Relaxed structures from a DFT study of BuOH adsorbed on 4H-SiC(0001), with one OH on each top Si atom

They can include metastable forms and reference structures, such as a clean host or a free molecule. Learned potentials proposed many of the starting structures, and made any amorphous part.

A slab (C52H34O13Si48), relaxed in r2SCAN+rVV10 with the first 36 atoms held:
147
Lattice="10.6518 0 0 -5.3259 9.2248 0 0 0 32" pbc="T T F"
H 0 0 5
H 5.326 0 5
H 2.663 1.538 5
H 7.989 1.538 5
H 0 3.075 5
H 5.326 3.075 5
H -2.663 4.613 5
H 2.663 4.613 5
H 0 6.15 5
H 5.326 6.15 5
H -2.663 7.688 5
H 2.663 7.688 5
C 0 0 6.098
C 5.326 0 6.098
C 2.663 1.537 6.098
C 7.989 1.537 6.098
C 0 3.075 6.098
C 5.326 3.075 6.098
C -2.663 4.612 6.098
C 2.663 4.612 6.098
C 0 6.15 6.098
C 5.326 6.15 6.098
C -2.663 7.687 6.098
C 2.663 7.687 6.098
Si 3.551 0 6.729
Si 8.877 0 6.729
Si 0.888 1.537 6.729
Si 6.213 1.537 6.729
Si -1.775 3.075 6.729
Si 3.551 3.075 6.729
Si 0.888 4.612 6.729
Si 6.213 4.612 6.729
Si -1.775 6.15 6.729
Si 3.551 6.15 6.729
Si -4.438 7.687 6.729
Si 0.888 7.687 6.729
C 3.552 0.001 8.615
C 8.876 0.001 8.617
C 0.887 1.537 8.618
C 6.215 1.536 8.617
C -1.775 3.076 8.618
C 3.551 3.076 8.615
C 0.887 4.611 8.618
C 6.215 4.612 8.617
C -1.775 6.151 8.617
C 3.551 6.151 8.615
C -4.438 7.688 8.617
C 0.887 7.684 8.618
Si -0.001 0 9.248
Si 2.663 1.538 9.243
Si 7.991 1.539 9.248
Si 5.327 3.073 9.243
Si -2.661 4.614 9.248
Si 2.663 4.615 9.244
Si -0.001 6.146 9.249
Si 5.326 6.149 9.243
Si -2.662 7.69 9.245
Si 2.663 7.688 9.246
Si 0.001 9.222 9.245
Si -0.002 3.074 9.25
C 2.664 1.541 11.123
C 7.991 1.541 11.133
C -0.001 3.072 11.137
C 5.326 3.07 11.124
C -2.661 4.616 11.133
C 2.664 4.618 11.125
C -0.002 6.142 11.136
C 5.326 6.147 11.125
C -2.662 7.693 11.127
C 2.662 7.69 11.129
C 0.001 9.219 11.127
C 5.325 9.224 11.133
Si 1.776 0.008 11.762
Si 7.102 0.005 11.764
Si -0.887 1.534 11.78
Si 4.439 1.531 11.757
Si 1.779 3.08 11.759
Si 7.1 3.08 11.762
Si -0.889 4.604 11.78
Si 4.439 4.606 11.756
Si -3.551 6.159 11.758
Si 1.775 6.154 11.766
Si -0.887 7.681 11.764
Si 4.437 7.682 11.761
C 4.446 1.521 13.645
C 1.789 3.09 13.637
C 4.446 4.598 13.645
C -3.548 6.172 13.646
C 1.782 0.019 13.653
C 7.107 0.014 13.652
C -0.88 1.528 13.683
C 7.103 3.089 13.651
C -0.888 4.596 13.69
C 1.779 6.163 13.66
C -0.882 7.673 13.656
C 4.442 7.673 13.651
Si 5.334 6.134 14.249
Si 2.679 1.56 14.255
Si 7.997 1.556 14.277
Si 0.033 3.061 14.297
Si 5.334 3.056 14.257
Si -2.67 4.632 14.258
Si 2.679 4.627 14.258
Si 0.012 6.138 14.276
Si -2.651 7.71 14.258
Si 2.675 7.707 14.264
Si -5.311 9.205 14.269
Si 0.013 9.21 14.26
O 2.782 1.641 15.904
O 8.022 1.625 15.922
O 0.302 3.012 15.906
O 5.412 2.978 15.909
O -2.703 4.747 15.918
O 2.82 4.71 15.905
O 5.44 6.048 15.904
O 0.148 6.104 15.924
O -2.547 7.777 15.909
O 2.795 7.788 15.912
O -5.195 9.082 15.914
O 0.107 9.152 15.91
H 7.129 5.188 16.215
H 7.17 1.921 16.282
H 1.987 2.056 16.286
H 4.599 2.611 16.294
H 2.007 5.008 16.341
H 4.645 5.658 16.304
H -3.352 8.138 16.316
H 1.998 8.144 16.333
H 4.659 8.7 16.313
H -0.706 8.822 16.323
H -0.663 5.92 16.414
H -0.351 3.188 16.636
H -1.969 4.004 17.329
H 9.968 1.132 17.921
O -1.22 3.736 17.892
H 1.721 0.392 18.208
H 8.003 2.42 18.628
H 1.091 2.797 18.556
C -0.672 1.615 18.902
C 9.009 2.775 18.871
C 1.714 0.839 19.205
C 0.756 2.022 19.252
H 2.737 1.137 19.443
H 9.617 0.879 19.629
H -1.683 3.276 19.846
H 1.417 0.063 19.915
H 0.771 2.48 20.248

A slab (C52H34O13Si48), relaxed in r2SCAN+rVV10 with the first 36 atoms held:
147
Lattice="10.6518 0 0 -5.3259 9.2248 0 0 0 32" pbc="T T F"
H 0 0 5
H 5.326 0 5
H 2.663 1.538 5
H 7.989 1.538 5
H 0 3.075 5
H 5.326 3.075 5
H -2.663 4.613 5
H 2.663 4.613 5
H 0 6.15 5
H 5.326 6.15 5
H -2.663 7.688 5
H 2.663 7.688 5
C 0 0 6.098
C 5.326 0 6.098
C 2.663 1.537 6.098
C 7.989 1.537 6.098
C 0 3.075 6.098
C 5.326 3.075 6.098
C -2.663 4.612 6.098
C 2.663 4.612 6.098
C 0 6.15 6.098
C 5.326 6.15 6.098
C -2.663 7.687 6.098
C 2.663 7.687 6.098
Si 3.551 0 6.729
Si 8.877 0 6.729
Si 0.888 1.537 6.729
Si 6.213 1.537 6.729
Si -1.775 3.075 6.729
Si 3.551 3.075 6.729
Si 0.888 4.612 6.729
Si 6.213 4.612 6.729
Si -1.775 6.15 6.729
Si 3.551 6.15 6.729
Si -4.438 7.687 6.729
Si 0.888 7.687 6.729
C 3.551 0.001 8.615
C 8.877 0.001 8.618
C 0.887 1.537 8.617
C 6.215 1.536 8.617
C -1.775 3.076 8.617
C 3.551 3.076 8.616
C 0.887 4.611 8.618
C 6.214 4.612 8.617
C -1.775 6.151 8.617
C 3.551 6.151 8.615
C -4.438 7.688 8.618
C 0.888 7.685 8.617
Si -0.001 0 9.249
Si 2.663 1.538 9.243
Si 7.99 1.539 9.248
Si -0.001 3.073 9.249
Si 5.326 3.073 9.244
Si -2.662 4.614 9.247
Si 2.663 4.615 9.244
Si 0 6.147 9.248
Si 5.326 6.149 9.245
Si -2.663 7.69 9.245
Si 2.663 7.688 9.246
Si 0.001 9.222 9.244
C 2.664 1.54 11.123
C 7.991 1.542 11.133
C 0 3.071 11.135
C 5.326 3.071 11.125
C -2.662 4.617 11.132
C 2.664 4.618 11.125
C -0.001 6.143 11.134
C 5.327 6.147 11.127
C -2.663 7.693 11.129
C 2.663 7.69 11.129
C 0.001 9.219 11.126
C 5.324 9.224 11.135
Si 1.775 0.008 11.764
Si 7.101 0.005 11.762
Si 4.439 1.53 11.757
Si 9.764 1.535 11.779
Si 1.78 3.08 11.758
Si 7.1 3.081 11.762
Si -0.888 4.605 11.775
Si 4.439 4.607 11.758
Si -3.55 6.157 11.761
Si 1.775 6.155 11.766
Si -0.888 7.681 11.763
Si 4.438 7.682 11.764
C 7.106 0.013 13.649
C 4.446 1.52 13.645
C 1.79 3.09 13.636
C 4.446 4.599 13.648
C 1.78 0.019 13.657
C -0.882 1.529 13.683
C 7.103 3.091 13.651
C -0.886 4.596 13.678
C -3.545 6.17 13.652
C 1.778 6.164 13.66
C -0.883 7.673 13.655
C 4.443 7.673 13.656
Si 2.68 1.56 14.256
Si 7.993 1.555 14.271
Si 0.032 3.064 14.29
Si 5.334 3.056 14.257
Si -2.663 4.63 14.261
Si 2.679 4.627 14.258
Si 0.011 6.136 14.274
Si 5.337 6.133 14.257
Si -2.651 7.71 14.261
Si 2.674 7.706 14.264
Si -5.314 9.208 14.274
Si 0.013 9.208 14.258
O 2.786 1.641 15.905
O 8 1.616 15.917
O 0.301 3.027 15.896
O 5.412 2.973 15.909
O -2.647 4.724 15.922
O 2.815 4.711 15.906
O 5.444 6.046 15.909
O 0.126 6.091 15.923
O -2.55 7.781 15.913
O 2.784 7.788 15.913
O -5.205 9.104 15.922
O 0.11 9.144 15.909
H 7.134 1.883 16.268
H 1.992 2.052 16.291
H 4.596 2.61 16.292
H 2 5.013 16.335
H 7.203 5.169 16.251
H 4.647 5.664 16.311
H 1.982 8.145 16.325
H -3.346 8.16 16.318
H 4.644 8.735 16.322
H -0.697 8.792 16.317
H -0.686 5.833 16.381
H -0.352 3.152 16.635
H -2.039 3.635 17.403
O -1.249 3.481 17.948
H 9.111 1.436 18.129
H 0.955 1.171 18.159
H 1.301 2.883 18.321
C 9.227 2.316 18.771
C 1.09 1.974 18.892
H 3.191 1.538 19.219
H 8.318 2.431 19.371
C -0.213 2.164 19.664
C 2.272 1.659 19.797
H -0.385 1.295 20.309
H -0.133 3.036 20.322
H 2.106 0.735 20.356
H 2.438 2.459 20.522

A slab (C52H34O13Si48), relaxed in r2SCAN+rVV10 with the first 36 atoms held:
147
Lattice="10.6518 0 0 -5.3259 9.2248 0 0 0 32" pbc="T T F"
H 0 0 5
H 5.326 0 5
H 2.663 1.538 5
H 7.989 1.538 5
H 0 3.075 5
H 5.326 3.075 5
H -2.663 4.613 5
H 2.663 4.613 5
H 0 6.15 5
H 5.326 6.15 5
H -2.663 7.688 5
H 2.663 7.688 5
C 0 0 6.098
C 5.326 0 6.098
C 2.663 1.537 6.098
C 7.989 1.537 6.098
C 0 3.075 6.098
C 5.326 3.075 6.098
C -2.663 4.612 6.098
C 2.663 4.612 6.098
C 0 6.15 6.098
C 5.326 6.15 6.098
C -2.663 7.687 6.098
C 2.663 7.687 6.098
Si 3.551 0 6.729
Si 8.877 0 6.729
Si 0.888 1.537 6.729
Si 6.213 1.537 6.729
Si -1.775 3.075 6.729
Si 3.551 3.075 6.729
Si 0.888 4.612 6.729
Si 6.213 4.612 6.729
Si -1.775 6.15 6.729
Si 3.551 6.15 6.729
Si -4.438 7.687 6.729
Si 0.888 7.687 6.729
C 8.877 0.002 8.616
C 0.889 1.536 8.615
C 6.213 1.536 8.617
C -1.776 3.077 8.617
C 3.551 3.075 8.617
C 0.888 4.611 8.616
C 6.213 4.611 8.618
C -1.776 6.151 8.617
C 3.552 6.151 8.617
C -4.438 7.686 8.618
C 0.888 7.687 8.615
C -1.776 9.223 8.619
Si 0.001 -0.001 9.245
Si 2.664 1.538 9.246
Si 7.989 1.54 9.246
Si 0 3.072 9.243
Si 5.327 3.072 9.247
Si -2.665 4.615 9.249
Si 2.664 4.613 9.243
Si 0 6.149 9.243
Si 5.328 6.148 9.249
Si 2.664 7.69 9.243
Si 0 9.222 9.246
Si -2.664 7.686 9.251
C 2.664 1.54 11.129
C 7.989 1.543 11.13
C 0.001 3.068 11.123
C 5.328 3.07 11.131
C -2.664 4.618 11.134
C 2.664 4.616 11.125
C 0.001 6.148 11.123
C 5.328 6.145 11.135
C -2.666 7.686 11.139
C 2.663 7.694 11.124
C -5.325 9.222 11.128
C -0.001 9.219 11.13
Si 1.776 0.005 11.767
Si 7.1 0.007 11.762
Si 4.439 1.531 11.766
Si 9.764 1.531 11.764
Si 1.776 3.079 11.758
Si 7.104 3.082 11.77
Si -0.884 4.606 11.755
Si 4.438 4.605 11.762
Si 1.777 6.157 11.755
Si 7.099 6.151 11.785
Si -0.889 7.679 11.766
Si 4.438 7.684 11.759
C 1.782 3.088 13.648
C -0.873 4.596 13.632
C 1.784 6.168 13.642
C 4.441 7.677 13.645
C 1.782 0.015 13.658
C 7.104 0.017 13.652
C 4.445 1.52 13.659
C 9.768 1.522 13.657
C 7.11 3.092 13.663
C 4.441 4.594 13.653
C -3.552 6.156 13.7
C -0.885 7.668 13.66
Si 2.669 4.63 14.249
Si 2.676 1.557 14.265
Si 7.999 1.554 14.27
Si 0.014 3.058 14.255
Si 5.341 3.057 14.265
Si -2.629 4.619 14.292
Si 0.017 6.125 14.251
Si 5.316 6.136 14.27
Si -2.652 7.706 14.28
Si 2.672 7.71 14.256
Si -5.314 9.207 14.262
Si 0.011 9.203 14.265
O 2.766 1.64 15.914
O 8.094 1.609 15.919
O 0.146 2.979 15.903
O 5.46 2.997 15.91
O -2.349 4.629 15.9
O 2.759 4.72 15.904
O 0.115 6.024 15.9
O 5.222 6.098 15.929
O -2.565 7.803 15.931
O 2.759 7.78 15.906
O -5.209 9.121 15.912
O 0.119 9.122 15.914
H 4.347 5.755 16.2
H 1.966 2.022 16.31
H 7.294 1.97 16.333
H -0.672 2.683 16.331
H 1.945 5.079 16.294
H -0.66 5.549 16.253
H -3.34 8.248 16.309
H 1.964 8.169 16.305
H -0.678 8.753 16.327
H 4.643 8.754 16.32
H 4.66 2.675 16.354
H 7.647 4.757 16.643
H 6.074 5.484 17.324
O 6.719 5.046 17.91
H -1.552 6.385 18.019
H 0.582 5 18.339
H -1.686 3.905 18.435
H -3.828 6.985 18.646
C 7.189 5.982 18.889
C -1.948 5.975 18.954
C -1.356 4.595 19.218
C 0.166 4.619 19.274
H 0.578 3.622 19.439
H -1.64 6.665 19.749
H 6.767 5.695 19.86
H 0.52 5.267 20.079
H -1.759 4.203 20.158

A slab (C52H34O13Si48), relaxed in r2SCAN+rVV10 with the first 36 atoms held:
147
Lattice="10.6518 0 0 -5.3259 9.2248 0 0 0 32" pbc="T T F"
H 0 0 5
H 5.326 0 5
H 2.663 1.538 5
H 7.989 1.538 5
H 0 3.075 5
H 5.326 3.075 5
H -2.663 4.613 5
H 2.663 4.613 5
H 0 6.15 5
H 5.326 6.15 5
H -2.663 7.688 5
H 2.663 7.688 5
C 0 0 6.098
C 5.326 0 6.098
C 2.663 1.537 6.098
C 7.989 1.537 6.098
C 0 3.075 6.098
C 5.326 3.075 6.098
C -2.663 4.612 6.098
C 2.663 4.612 6.098
C 0 6.15 6.098
C 5.326 6.15 6.098
C -2.663 7.687 6.098
C 2.663 7.687 6.098
Si 3.551 0 6.729
Si 8.877 0 6.729
Si 0.888 1.537 6.729
Si 6.213 1.537 6.729
Si -1.775 3.075 6.729
Si 3.551 3.075 6.729
Si 0.888 4.612 6.729
Si 6.213 4.612 6.729
Si -1.775 6.15 6.729
Si 3.551 6.15 6.729
Si -4.438 7.687 6.729
Si 0.888 7.687 6.729
C 3.55 0.001 8.617
C 8.877 0.001 8.615
C 0.887 1.538 8.618
C 6.214 1.535 8.616
C -1.775 3.076 8.618
C 3.551 3.075 8.615
C 0.887 4.611 8.617
C 6.215 4.611 8.617
C -1.775 6.151 8.617
C 3.551 6.151 8.616
C -4.438 7.687 8.617
C 0.887 7.685 8.617
Si 0.001 -0.001 9.246
Si 2.663 1.54 9.246
Si 7.989 1.538 9.246
Si -0.001 3.076 9.25
Si 5.326 3.073 9.244
Si -2.661 4.614 9.248
Si 2.663 4.613 9.243
Si -0.001 6.147 9.248
Si 5.327 6.148 9.245
Si -2.662 7.689 9.247
Si 2.663 7.69 9.244
Si 0 9.223 9.246
C 2.662 1.543 11.129
C 7.99 1.54 11.129
C -0.003 3.075 11.137
C 5.326 3.069 11.125
C -2.661 4.617 11.134
C 2.664 4.614 11.124
C 0 6.144 11.133
C 5.327 6.146 11.127
C -2.662 7.692 11.131
C 2.664 7.693 11.124
C -5.325 9.222 11.128
C 0 9.22 11.129
Si 1.776 0.007 11.765
Si 7.1 0.005 11.764
Si 4.438 1.531 11.761
Si 9.764 1.532 11.766
Si 1.774 3.082 11.765
Si 7.101 3.079 11.761
Si -0.889 4.611 11.782
Si 4.439 4.605 11.758
Si -3.551 6.157 11.764
Si 1.779 6.155 11.756
Si -0.886 7.681 11.768
Si 4.439 7.682 11.759
C 7.105 3.085 13.648
C 4.446 4.594 13.648
C 1.789 6.165 13.634
C 4.445 7.673 13.648
C 1.781 0.017 13.658
C 7.105 0.014 13.659
C 4.441 1.522 13.651
C 9.77 1.522 13.657
C 1.778 3.094 13.659
C -0.886 4.605 13.693
C -3.547 6.167 13.656
C -0.881 7.672 13.659
Si 2.675 1.558 14.264
Si 8 1.554 14.263
Si 0.01 3.056 14.276
Si 5.336 3.053 14.258
Si -2.668 4.626 14.272
Si 2.678 4.635 14.256
Si 0.03 6.146 14.283
Si 5.333 6.132 14.253
Si -2.649 7.706 14.264
Si 2.678 7.702 14.256
Si -5.313 9.205 14.264
Si 0.009 9.209 14.269
O 2.781 1.637 15.913
O 8.107 1.637 15.913
O 0.097 2.959 15.928
O 5.425 2.98 15.908
O 2.765 4.727 15.906
O 7.925 4.665 15.93
O 5.428 6.046 15.907
O 0.294 6.138 15.894
O -2.526 7.771 15.909
O 2.815 7.778 15.904
O -5.223 9.125 15.914
O 0.094 9.156 15.919
H 7.07 5.032 16.227
H 1.984 2.007 16.323
H 7.307 2.002 16.322
H -0.677 2.51 16.306
H 4.63 2.59 16.306
H 1.979 5.178 16.263
H 4.617 5.687 16.305
H 1.992 8.04 16.343
H 4.627 8.745 16.309
H -0.72 8.816 16.324
H -3.328 8.087 16.353
H -0.389 6.093 16.619
H -1.785 5.145 17.401
O -1.232 5.729 17.953
H 0.313 4.353 18.162
H 0.719 7.441 18.241
H 2.015 6.261 18.303
C -0.369 4.945 18.788
C 1.323 6.84 18.926
H 2.756 8.433 19.281
H -0.971 4.254 19.387
C 0.411 5.882 19.686
C 2.114 7.757 19.849
H -0.295 6.453 20.299
H 1.009 5.274 20.374
H 2.749 7.182 20.526
H 1.445 8.367 20.459
